Relaxed structures: F-43m AlAs(110) on P31c Si3N4(10-10)

6 cells of AlAs(110) on 3 of Si3N4(10-10), with [1-11] along [1-213]; the film is strained by −0.9% and −3.4% in the plane and +1.6% along its normal. The learned potential PET-MAD placed the film on the substrate, for up to three pairs of terminations. DFT then relaxed up to 6 Å on each side of the interface, with the rest of the substrate held and the rest of the film rigid, and the same atoms of each slab alone.

The interface (54 Al, 54 As, 144 N and 108 Si atoms), relaxed in r2SCAN+rVV10:
360
Lattice="5.6136 7.7442 0 -11.2272 7.7442 0 0 0 51.2" pbc="T T F"
Si -0.043 0.753 6.796
Si -5.657 8.497 6.796
Si -0.043 8.497 6.796
N -9.63 8.797 6.938
N -4.016 8.797 6.938
N 1.598 8.797 6.938
N -3.425 3.832 7.073
N 2.188 3.832 7.073
N -3.425 11.576 7.073
N -1.338 1.631 7.268
N -5.534 6.882 7.288
N 0.08 6.882 7.288
N -6.952 9.376 7.268
N -1.338 9.376 7.268
N -5.534 14.626 7.288
Si -2.974 2.337 7.42
Si -8.588 10.081 7.42
Si -2.974 10.081 7.42
N -8.276 6.314 7.645
N -2.663 6.314 7.645
N 2.951 6.314 7.645
Si -9.547 7.311 7.899
Si -3.933 7.311 7.899
Si 1.681 7.311 7.899
Si -2.955 4.718 8.388
Si 2.659 4.718 8.388
Si -6.773 6.425 8.407
Si -1.159 6.425 8.407
Si 4.455 6.425 8.407
Si -2.955 12.462 8.388
Si -1.208 1.581 9.086
N -6.881 4.861 9.084
N -1.267 4.861 9.084
Si -6.821 9.325 9.086
Si -1.208 9.325 9.086
N -6.881 12.605 9.084
N -2.721 2.305 9.237
N -8.334 10.049 9.237
N -2.721 10.049 9.237
N 0.167 2.429 9.575
N -9.642 7.73 9.568
N -6.766 7.704 9.582
N -4.028 7.73 9.568
N -1.152 7.704 9.582
N 1.585 7.73 9.568
N 4.462 7.704 9.582
N -5.447 10.174 9.575
N 0.167 10.174 9.575
N -4.146 4.974 9.701
N 1.467 4.974 9.701
N -4.146 12.718 9.701
Si -5.645 4.106 10.013
Si -0.031 4.106 10.013
Si -5.645 11.85 10.013
Si -9.627 9.355 10.099
Si -4.014 9.355 10.099
Si 1.6 9.356 10.099
Si -3.997 6.413 10.652
Si 1.617 6.413 10.652
Si -3.997 14.157 10.652
Si -6.785 7.4 11.254
Si -1.172 7.4 11.254
Si 4.442 7.4 11.254
N -0.316 3.872 11.745
N -8.209 6.502 11.65
N -5.39 6.506 11.673
N -2.595 6.502 11.65
N 0.223 6.506 11.673
N 3.018 6.502 11.65
N -5.929 11.616 11.745
N -0.316 11.616 11.745
N -5.39 14.25 11.673
N -9.697 9.431 11.821
N -4.083 9.431 11.821
N 1.53 9.431 11.821
N -1.277 1.158 12.126
N -6.89 8.902 12.126
N -1.277 8.902 12.126
Si -0.001 2.301 12.396
Si -5.615 10.045 12.396
Si -0.001 10.045 12.396
Si -5.615 5.221 12.78
Si -0.001 5.221 12.78
Si -5.615 12.966 12.78
Si -8.422 9.093 12.946
Si -2.808 9.093 12.946
Si 2.806 9.093 12.946
Si -8.422 6.173 13.33
Si -2.808 6.173 13.33
Si 2.806 6.173 13.33
N -4.083 5.03 13.6
N 1.53 5.03 13.6
N -4.083 12.774 13.6
N -6.89 5.559 13.905
N -1.277 5.559 13.905
N -6.89 13.303 13.905
N -8.736 7.744 13.981
N -3.123 7.744 13.981
N 2.491 7.744 13.981
N -2.589 2.628 14.104
N 0.218 2.664 14.082
N -8.203 10.372 14.104
N -5.396 10.409 14.082
N -2.589 10.372 14.104
N 0.218 10.409 14.082
Si -3.973 3.558 14.517
Si 1.64 3.558 14.517
Si -3.973 11.303 14.517
Si -1.166 2.557 15.095
Si -6.78 10.301 15.095
Si -1.166 10.301 15.095
Si -6.78 5.501 15.638
Si -1.166 5.501 15.638
Si -6.78 13.245 15.638
Si -8.422 7.966 15.667
Si -2.808 7.966 15.667
Si 2.806 7.966 15.667
N -1.277 1.028 15.911
N -6.89 8.772 15.911
N -1.277 8.772 15.911
N -3.97 3.872 16.216
N -1.163 3.872 16.216
N 1.644 3.872 16.216
N -8.203 6.324 16.195
N -5.396 6.324 16.237
N -2.589 6.324 16.195
N 0.218 6.324 16.237
N 3.025 6.324 16.195
N -6.777 11.616 16.216
N -3.97 11.616 16.216
N -1.163 11.616 16.216
N -5.396 14.068 16.237
N -9.697 8.772 16.521
N -4.083 8.772 16.521
N 1.53 8.772 16.521
Si -0.001 0.222 16.766
Si -3.973 5.501 16.794
Si 1.64 5.501 16.794
Si -5.615 7.966 16.766
Si -0.001 7.966 16.766
Si -3.973 13.245 16.794
Si 1.64 2.557 17.338
Si -3.973 10.301 17.338
Si 1.64 10.301 17.338
Si -1.166 3.558 17.916
Si -6.78 11.303 17.916
Si -1.166 11.303 17.916
N 0.218 2.628 18.329
N -5.396 10.372 18.329
N 0.218 10.372 18.329
N -2.589 2.664 18.35
N -8.203 10.409 18.35
N -2.589 10.409 18.35
N -4.083 5.559 18.527
N 1.53 5.559 18.527
N -5.929 7.744 18.452
N -0.316 7.744 18.452
N 5.298 7.744 18.452
N -4.083 13.303 18.527
N -6.89 5.03 18.832
N -1.277 5.03 18.832
N -6.89 12.774 18.832
Si -5.615 6.173 19.103
Si -0.001 6.173 19.103
Si -5.615 13.917 19.103
Si -0.001 1.349 19.487
Si -5.615 9.093 19.487
Si -0.001 9.093 19.487
Si -2.808 5.221 19.653
Si 2.806 5.221 19.653
Si -2.808 12.966 19.653
Si -2.808 2.301 20.036
Si -8.422 10.045 20.036
Si -2.808 10.045 20.036
N -9.697 8.902 20.307
N -4.083 8.902 20.307
N 1.53 8.902 20.307
N -1.282 1.677 20.601
N -6.878 9.484 20.59
N -1.257 9.458 20.64
N -3.125 3.878 20.696
N 2.506 3.884 20.708
N -3.123 11.621 20.7
N -8.204 6.51 20.778
N -5.38 6.507 20.776
N -2.581 6.502 20.803
N 0.225 6.52 20.78
N 3.043 6.487 20.827
N -5.395 14.265 20.796
Si -9.589 7.426 21.226
Si -3.975 7.423 21.218
Si 1.649 7.409 21.214
Si -6.785 6.449 21.756
Si -1.159 6.43 21.791
Si 4.465 6.423 21.845
Si -1.152 1.622 22.33
Si -6.774 9.459 22.318
Si -2.798 4.106 22.384
Si 2.824 4.127 22.408
Si -1.211 9.38 22.378
Si -2.827 11.854 22.397
N -6.912 4.943 22.633
N -1.27 4.92 22.646
N -6.88 12.674 22.747
N -6.768 7.815 22.776
N -2.592 2.45 22.855
N 0.234 2.479 22.87
N -9.585 7.745 22.913
N -3.985 7.735 22.898
N -1.14 7.736 22.914
N 1.613 7.728 22.896
N 4.465 7.753 22.943
N -8.215 10.221 22.902
N -2.625 10.201 22.916
N -5.405 10.266 22.973
N 0.102 10.218 23.211
N -4.043 4.883 23.304
N 1.565 4.932 23.305
N -4.044 12.666 23.329
Si 1.656 9.357 23.419
Si 0.024 4.094 23.475
Si -9.605 9.379 23.467
Si -4.022 9.361 23.478
Si -5.656 4.297 23.642
Si -5.59 11.872 23.667
Si -4.01 6.44 24.092
Si 1.636 6.476 24.136
Si -3.969 14.219 24.115
Si -6.717 7.529 24.441
Si -1.142 7.339 24.603
Si 4.481 7.419 24.668
N -5.54 6.397 24.841
N -0.324 3.775 25.12
N 0.209 6.464 25.125
N -8.182 6.835 25.1
N -2.689 6.785 25.143
N 1.49 9.379 25.117
N -5.38 14.265 25.091
N 2.895 6.925 25.213
N -9.738 9.341 25.221
N -4.115 9.263 25.213
Si -0.121 9.996 25.218
N -0.498 11.632 25.287
N -6.873 8.958 25.365
N -5.765 11.592 25.377
N -1.286 8.82 25.526
N -1.291 1.128 25.611
Si -0.029 2.246 25.843
Si -5.584 9.975 25.924
Si -2.898 8.342 25.991
Si -8.431 8.479 26.011
Al -6.637 5.454 26.142
Si 2.67 8.516 26.065
Al -0.012 5.075 26.301
Al -5.446 13.034 26.513
As -3.197 13.08 27.761
As -0.008 3.233 27.996
As 1.599 9.347 27.993
As -5.606 6.766 28.102
As -3.235 7.948 28.239
As 4.002 5.541 28.306
Al -8.18 7.656 28.264
Al -5.15 9.408 28.271
Al -2.421 3.276 28.496
As 0.635 6.219 29.761
As 4.465 7.424 29.941
As -1.028 11.113 29.877
Al 0.345 1.725 30.046
Al -7.204 11.419 30.046
Al -3.212 12.096 30.025
As -3.027 4.928 30.132
Al -1.635 6.929 30.142
Al 2.085 8.128 30.079
As -8.484 9.17 30.11
Al -5.433 5.41 30.163
As -5.019 10.472 30.356
As -0.217 3.039 32.05
Al 1.036 5.172 31.969
As -3.894 13.441 32.027
As -5.831 6.917 32.069
Al -8.135 7.696 32.098
As -2.129 8.266 32.107
Al -4.461 8.902 32.127
As 1.644 9.469 32.091
Al -0.684 10.231 32.07
Al -6.249 14.094 32.109
Al -2.559 3.669 32.166
As -7.843 12.271 32.194
Al 0.238 1.831 34.132
As -3.04 5.03 34.132
Al -5.376 5.703 34.132
As 0.702 6.321 34.132
Al -1.633 6.994 34.132
As 4.444 7.612 34.132
Al 2.109 8.285 34.132
As -8.654 8.902 34.132
As -4.912 10.193 34.132
Al -7.247 10.866 34.132
As -1.169 11.484 34.132
Al -3.505 12.157 34.132
As -0.234 3.094 36.167
Al -2.569 3.767 36.168
Al 1.173 5.058 36.168
As -5.847 6.966 36.167
Al -8.183 7.639 36.168
As -2.105 8.257 36.167
Al -4.44 8.93 36.168
As 1.638 9.548 36.167
Al -0.698 10.221 36.168
As -7.718 12.129 36.167
As -3.976 13.42 36.167
Al -6.311 14.093 36.168
Al 0.238 1.831 38.204
As -3.04 5.03 38.203
Al -5.376 5.703 38.204
As 0.702 6.321 38.203
Al -1.633 6.994 38.204
As 4.444 7.612 38.203
Al 2.109 8.285 38.204
As -8.654 8.902 38.203
As -4.912 10.193 38.203
Al -7.247 10.866 38.204
As -1.169 11.484 38.203
Al -3.505 12.157 38.204
Al -2.56 3.75 40.211
Al 1.182 5.041 40.211
Al -8.174 7.622 40.211
Al -4.432 8.913 40.211
Al -0.689 10.204 40.211
Al -6.303 14.076 40.211
As -0.223 3.067 40.26
As -5.836 6.939 40.26
As -2.094 8.23 40.26
As 1.648 9.52 40.26
As -7.707 12.102 40.26
As -3.965 13.393 40.26
As -3.046 5.031 42.237
As 0.697 6.322 42.237
As 4.439 7.613 42.237
As -8.659 8.903 42.237
As -4.917 10.194 42.237
As -1.174 11.485 42.237
Al 0.229 1.844 42.372
Al -5.385 5.716 42.372
Al -1.642 7.007 42.372
Al 2.1 8.297 42.372
Al -7.256 10.879 42.372
Al -3.513 12.169 42.372
Al -2.426 3.351 43.85
Al 1.317 4.642 43.85
Al -8.039 7.223 43.85
Al -4.297 8.514 43.85
Al -0.555 9.804 43.85
Al -6.168 13.677 43.85
As -0.174 2.904 44.546
As -5.788 6.776 44.546
As -2.046 8.067 44.546
As 1.697 9.358 44.546
As -7.659 11.939 44.546
As -3.917 13.23 44.546

The strained slab of F-43m AlAs(110) alone (54 Al and 54 As atoms), relaxed in r2SCAN+rVV10:
108
Lattice="5.6136 7.7442 0 -11.2272 7.7442 0 0 0 30.24" pbc="T T F"
As -0.107 3.165 6.731
As -5.719 7.038 6.731
As -1.977 8.328 6.731
As 1.765 9.618 6.731
As -7.592 12.2 6.731
As -3.849 13.492 6.731
Al -2.362 3.621 7.42
Al 1.381 4.911 7.421
Al -7.974 7.494 7.421
Al -4.231 8.784 7.421
Al -0.49 10.075 7.421
Al -6.104 13.946 7.421
Al 0.295 2.103 8.914
Al -5.319 5.975 8.914
Al -1.576 7.266 8.914
Al 2.166 8.556 8.914
Al -7.19 11.138 8.914
Al -3.447 12.429 8.914
As -2.98 5.29 9.041
As 0.762 6.58 9.041
As 4.505 7.871 9.041
As -8.594 9.162 9.041
As -4.851 10.453 9.04
As -1.108 11.744 9.041
As -0.159 3.323 11.02
As -5.772 7.195 11.02
As -2.03 8.485 11.02
As 1.713 9.776 11.02
As -7.643 12.357 11.02
As -3.901 13.648 11.02
Al -2.497 4.008 11.072
Al 1.246 5.298 11.073
Al -8.11 7.88 11.072
Al -4.367 9.171 11.072
Al -0.625 10.461 11.072
Al -6.239 14.334 11.072
Al 0.302 2.086 13.083
As -2.976 5.285 13.083
Al -5.311 5.958 13.083
As 0.767 6.576 13.083
Al -1.569 7.249 13.083
As 4.509 7.867 13.083
Al 2.174 8.54 13.083
As -8.589 9.158 13.083
As -4.847 10.448 13.083
Al -7.182 11.121 13.083
As -1.105 11.739 13.083
Al -3.44 12.412 13.083
As -0.169 3.349 15.119
Al -2.504 4.022 15.119
Al 1.238 5.313 15.119
As -5.783 7.221 15.119
Al -8.118 7.894 15.119
As -2.04 8.512 15.119
Al -4.376 9.185 15.119
As 1.702 9.803 15.119
Al -0.633 10.476 15.119
As -7.654 12.384 15.119
As -3.911 13.675 15.119
Al -6.247 14.348 15.119
Al 0.302 2.086 17.155
As -2.976 5.285 17.155
Al -5.311 5.958 17.155
As 0.767 6.576 17.155
Al -1.569 7.249 17.155
As 4.509 7.867 17.155
Al 2.174 8.54 17.155
As -8.589 9.158 17.155
As -4.847 10.448 17.155
Al -7.182 11.121 17.155
As -1.105 11.739 17.155
Al -3.44 12.412 17.155
As -0.158 3.322 19.211
Al -2.496 4.005 19.162
Al 1.246 5.296 19.162
As -5.772 7.194 19.211
Al -8.109 7.877 19.162
As -2.029 8.485 19.211
Al -4.367 9.168 19.162
As 1.713 9.775 19.211
Al -0.625 10.459 19.162
As -7.643 12.357 19.211
As -3.9 13.648 19.211
Al -6.238 14.331 19.162
As -2.981 5.286 21.188
As 0.761 6.577 21.188
As 4.504 7.868 21.188
As -8.595 9.158 21.188
As -4.852 10.449 21.188
As -1.11 11.74 21.188
Al 0.294 2.099 21.323
Al -5.32 5.971 21.323
Al -1.578 7.262 21.323
Al 2.165 8.552 21.323
Al -7.191 11.134 21.323
Al -3.449 12.424 21.323
Al -2.361 3.606 22.801
Al 1.381 4.897 22.801
Al -7.975 7.478 22.801
Al -4.232 8.769 22.801
Al -0.49 10.059 22.801
Al -6.104 13.932 22.801
As -0.11 3.159 23.497
As -5.723 7.031 23.497
As -1.981 8.322 23.497
As 1.761 9.613 23.497
As -7.595 12.194 23.497
As -3.852 13.485 23.497

The interface (54 Al, 54 As, 144 N and 108 Si atoms), relaxed in r2SCAN+rVV10:
360
Lattice="5.6136 7.7442 0 -11.2272 7.7442 0 0 0 51.2" pbc="T T F"
N -4.771 6.242 6.653
N 0.843 6.242 6.653
N -4.771 13.986 6.653
N -9.709 9.035 6.837
N -4.096 9.035 6.837
N 1.518 9.035 6.837
N -2.829 3.973 7.234
N 2.784 3.973 7.234
N -2.829 11.717 7.234
Si -10.549 7.752 7.344
Si -4.936 7.752 7.344
Si 0.678 7.752 7.344
Si -3.775 5.329 7.536
Si 1.839 5.329 7.536
Si -3.774 13.073 7.536
Si 1.753 2.566 7.846
Si -3.86 10.31 7.846
Si 1.753 10.31 7.846
Si -1.454 3.574 8.504
Si -7.068 11.318 8.504
Si -1.454 11.318 8.504
N 0.137 2.799 8.741
N -5.476 10.543 8.741
N 0.137 10.543 8.741
N -5.782 7.744 8.887
N -0.168 7.744 8.887
N 5.445 7.744 8.887
N -2.599 2.407 9.043
N -8.212 10.151 9.043
N -2.599 10.151 9.043
N -4.07 5.553 9.21
N 1.544 5.553 9.21
N -4.07 13.297 9.21
N -6.954 5.07 9.408
N -1.34 5.07 9.408
N -6.954 12.814 9.408
Si -5.631 6.179 9.664
Si -0.017 6.179 9.664
Si -5.631 13.924 9.664
Si -0.034 1.431 9.932
Si -5.647 9.175 9.932
Si -0.034 9.175 9.932
Si -2.817 5.232 10.327
Si 2.796 5.232 10.327
Si -2.817 12.976 10.327
Si -2.828 2.238 10.693
Si -8.442 9.982 10.693
Si -2.828 9.982 10.693
N -9.784 8.925 10.905
N -4.171 8.925 10.905
N 1.443 8.925 10.905
N -1.266 1.651 11.193
N -6.88 9.395 11.193
N -1.266 9.395 11.193
N -3.12 3.848 11.297
N 2.494 3.848 11.297
N -3.12 11.592 11.297
N -8.233 6.516 11.446
N -5.433 6.541 11.351
N -2.62 6.516 11.446
N 0.181 6.541 11.351
N 2.994 6.516 11.446
N -5.433 14.285 11.351
Si -9.64 7.454 11.808
Si -4.027 7.454 11.808
Si 1.587 7.454 11.808
Si -6.78 6.429 12.393
Si -1.166 6.429 12.393
Si 4.447 6.429 12.393
Si -1.166 1.629 12.937
Si -6.78 9.373 12.937
Si -1.166 9.373 12.937
Si -2.808 4.094 12.965
Si 2.806 4.094 12.965
Si -2.808 11.838 12.965
N -6.89 4.9 13.21
N -1.277 4.9 13.21
N -6.89 12.644 13.21
N -2.589 2.452 13.494
N 0.218 2.452 13.536
N -9.584 7.744 13.515
N -6.777 7.744 13.515
N -3.97 7.744 13.515
N -1.163 7.744 13.515
N 1.644 7.744 13.515
N 4.45 7.744 13.515
N -8.203 10.196 13.494
N -5.396 10.196 13.536
N -2.589 10.196 13.494
N 0.218 10.196 13.536
N -4.083 4.9 13.82
N 1.53 4.9 13.82
N -4.083 12.644 13.82
Si -5.615 4.094 14.064
Si -0.001 4.094 14.064
Si -9.587 9.373 14.093
Si -3.973 9.373 14.093
Si 1.64 9.373 14.093
Si -5.615 11.838 14.064
Si -3.973 6.429 14.636
Si 1.64 6.429 14.636
Si -3.973 14.173 14.636
Si -6.78 7.431 15.214
Si -1.166 7.431 15.214
Si 4.447 7.431 15.214
N -8.203 6.536 15.648
N -5.396 6.5 15.628
N -2.589 6.536 15.648
N 0.218 6.5 15.628
N 3.024 6.536 15.648
N -5.396 14.244 15.628
N -0.316 3.872 15.75
N -9.697 9.431 15.825
N -4.083 9.431 15.825
N 1.53 9.431 15.825
N -5.929 11.616 15.75
N -0.316 11.616 15.75
N -1.277 1.158 16.131
N -6.89 8.902 16.131
N -1.277 8.902 16.131
Si -0.001 2.301 16.401
Si -5.615 10.045 16.401
Si -0.001 10.045 16.401
Si -5.615 5.221 16.785
Si -0.001 5.221 16.785
Si -5.615 12.966 16.785
Si -8.422 9.093 16.951
Si -2.808 9.093 16.951
Si 2.806 9.093 16.951
Si -8.422 6.173 17.335
Si -2.808 6.173 17.335
Si 2.806 6.173 17.335
N -4.083 5.03 17.605
N 1.53 5.03 17.605
N -4.083 12.774 17.605
N -6.89 5.559 17.91
N -1.277 5.559 17.91
N -6.89 13.303 17.91
N -8.736 7.744 17.986
N -3.123 7.744 17.986
N 2.491 7.744 17.986
N -2.589 2.628 18.108
N 0.218 2.664 18.087
N -8.203 10.372 18.108
N -5.396 10.409 18.087
N -2.589 10.372 18.108
N 0.218 10.409 18.087
Si -3.973 3.558 18.522
Si 1.64 3.558 18.522
Si -3.973 11.303 18.522
Si -1.166 2.557 19.1
Si -6.78 10.301 19.1
Si -1.166 10.301 19.1
Si -6.78 5.501 19.643
Si -1.166 5.501 19.643
Si -6.78 13.245 19.643
Si -8.422 7.966 19.672
Si -2.808 7.966 19.672
Si 2.806 7.966 19.672
N -1.277 1.028 19.916
N -6.89 8.772 19.916
N -1.277 8.772 19.916
N -3.97 3.872 20.221
N -1.163 3.872 20.221
N 1.644 3.872 20.221
N -8.203 6.324 20.2
N -5.396 6.324 20.242
N -2.589 6.324 20.2
N 0.218 6.324 20.242
N 3.025 6.324 20.2
N -6.777 11.616 20.221
N -3.97 11.616 20.221
N -1.163 11.616 20.221
N -5.396 14.068 20.242
N -9.697 8.772 20.526
N -4.083 8.772 20.526
N 1.53 8.772 20.526
Si -0.001 0.222 20.771
Si -3.973 5.501 20.799
Si 1.64 5.501 20.799
Si -5.615 7.966 20.771
Si -0.001 7.966 20.771
Si -3.973 13.245 20.799
Si 1.652 2.554 21.339
Si -3.97 10.299 21.345
Si 1.658 10.304 21.334
Si -1.161 3.565 21.917
Si -6.767 11.296 21.924
Si -1.171 11.281 21.924
N 0.226 2.641 22.31
N -8.176 10.373 22.342
N 0.24 10.384 22.307
N -2.594 2.693 22.367
N -5.378 10.362 22.353
N -2.59 10.366 22.367
N -4.109 5.616 22.52
N 1.542 5.561 22.514
N -5.939 7.748 22.481
N 5.302 7.749 22.479
N -0.287 7.759 22.454
N -4.114 13.264 22.539
N -1.254 5.064 22.794
N -6.887 12.771 22.826
N -6.922 4.994 22.859
Si -5.667 6.161 23.127
Si 0.033 6.188 23.089
Si -5.627 13.917 23.15
Si -0.02 1.393 23.489
Si -5.607 9.092 23.518
Si 0.042 9.117 23.462
Si -2.78 5.316 23.575
Si 2.82 5.251 23.636
Si -2.856 12.922 23.679
Si -8.426 10.046 24.031
Si -2.81 2.394 24.084
Si -2.779 9.988 24.064
N -9.717 8.919 24.295
N -4.099 8.849 24.422
N 1.537 8.964 24.371
N -1.252 1.861 24.604
N 2.478 3.881 24.626
N -3.183 4.019 24.617
N -1.189 9.523 24.564
N -8.25 6.548 24.7
N -2.52 6.588 24.724
N 3.051 6.595 24.705
N -6.845 9.511 24.663
N -3.182 11.54 24.726
N 0.278 6.556 24.763
N -5.483 6.475 24.858
N -5.441 14.213 24.875
Si -3.986 7.3 25.227
Si 1.675 7.444 25.22
Si -9.645 7.443 25.258
Si -6.963 6.416 25.823
Si -1.091 6.512 25.794
Si 4.338 6.485 25.882
Si -2.661 4.254 26.231
Si 2.444 4.069 26.339
Si -0.808 9.5 26.28
Si -1.118 1.89 26.389
Si -6.665 9.491 26.397
Si -2.927 11.499 26.437
N -1.171 4.981 26.531
N -2.724 2.665 26.755
N -1.016 7.831 26.835
N 4.563 7.935 26.803
N -1.804 12.766 26.773
N -7.45 12.881 26.81
N -8.237 10.107 26.864
N -6.909 7.802 26.974
N -2.337 10.005 26.952
Al 0.145 3.846 27.288
Al -8.888 8.293 27.421
As -3.86 6.296 27.617
Al 1.333 9.901 27.572
As -5.032 10.917 27.714
As 1.621 7.536 27.824
Al -2.394 8.396 27.909
Al -6.026 6.969 28.481
As 3.833 8.34 28.516
Al -6.923 12.304 28.455
As -1.871 12.863 28.72
As -8.713 10.511 28.777
As -0.397 4.371 29.774
As -4.058 2.995 29.937
As -9.737 6.835 29.864
Al -2.728 5.02 29.992
Al 1.119 6.258 29.978
As -2.178 9.294 30.146
Al -4.449 10.141 30.053
Al -0.762 11.29 30.113
As 3.435 5.588 30.442
As -5.931 8.283 30.425
Al -8.298 8.705 30.382
Al 4.89 7.472 30.466
Al 0.025 3.199 32.004
Al -3.633 13.447 32.045
As -6.943 4.887 32.121
As -3.153 6.167 32.107
As 0.602 7.51 32.065
Al 1.945 9.532 32.079
As -4.971 11.422 32.094
As -1.33 1.217 32.24
Al -5.479 6.797 32.242
Al -1.748 8.123 32.194
As -8.907 10.133 32.218
Al -7.33 11.937 32.28
As -4.106 3.011 34.175
As -0.364 4.302 34.175
Al -2.699 4.975 34.176
As 3.379 5.593 34.175
Al 1.043 6.266 34.176
As -9.72 6.883 34.175
Al 4.786 7.556 34.176
As -5.977 8.174 34.175
Al -8.312 8.847 34.176
As -2.235 9.465 34.175
Al -4.57 10.138 34.176
Al -0.828 11.428 34.176
As -1.299 1.075 36.211
Al 0.108 3.039 36.212
As -6.913 4.947 36.211
As -3.17 6.238 36.211
Al -5.506 6.911 36.212
As 0.572 7.529 36.211
Al -1.763 8.202 36.212
Al 1.979 9.492 36.212
As -8.784 10.11 36.211
As -5.042 11.401 36.211
Al -7.377 12.074 36.212
Al -3.635 13.364 36.212
As -4.106 3.011 38.247
As -0.364 4.302 38.247
Al -2.699 4.975 38.248
As 3.379 5.593 38.247
Al 1.043 6.266 38.248
As -9.72 6.883 38.247
Al 4.786 7.556 38.248
As -5.977 8.174 38.247
Al -8.312 8.847 38.248
As -2.235 9.465 38.247
Al -4.57 10.138 38.248
Al -0.828 11.428 38.248
As -1.288 1.048 40.303
Al 0.116 3.022 40.255
As -6.902 4.92 40.303
As -3.16 6.211 40.303
Al -5.497 6.894 40.255
As 0.583 7.501 40.303
Al -1.755 8.185 40.255
Al 1.988 9.475 40.255
As -8.773 10.083 40.303
As -5.031 11.373 40.303
Al -7.368 12.057 40.255
Al -3.626 13.348 40.255
As -4.111 3.012 42.28
As -0.369 4.303 42.28
As 3.374 5.594 42.28
As -9.725 6.884 42.28
As -5.982 8.175 42.28
As -2.24 9.466 42.28
Al -2.708 4.988 42.416
Al 1.035 6.278 42.416
Al 4.777 7.569 42.416
Al -8.321 8.86 42.416
Al -4.579 10.15 42.416
Al -0.837 11.441 42.416
Al 0.251 2.623 43.893
Al -5.363 6.495 43.893
Al -1.62 7.785 43.893
Al 2.122 9.076 43.893
Al -7.234 11.658 43.893
Al -3.491 12.948 43.893
As -1.24 0.885 44.589
As -6.854 4.757 44.589
As -3.111 6.048 44.589
As 0.631 7.339 44.589
As -8.725 9.92 44.589
As -4.982 11.211 44.589
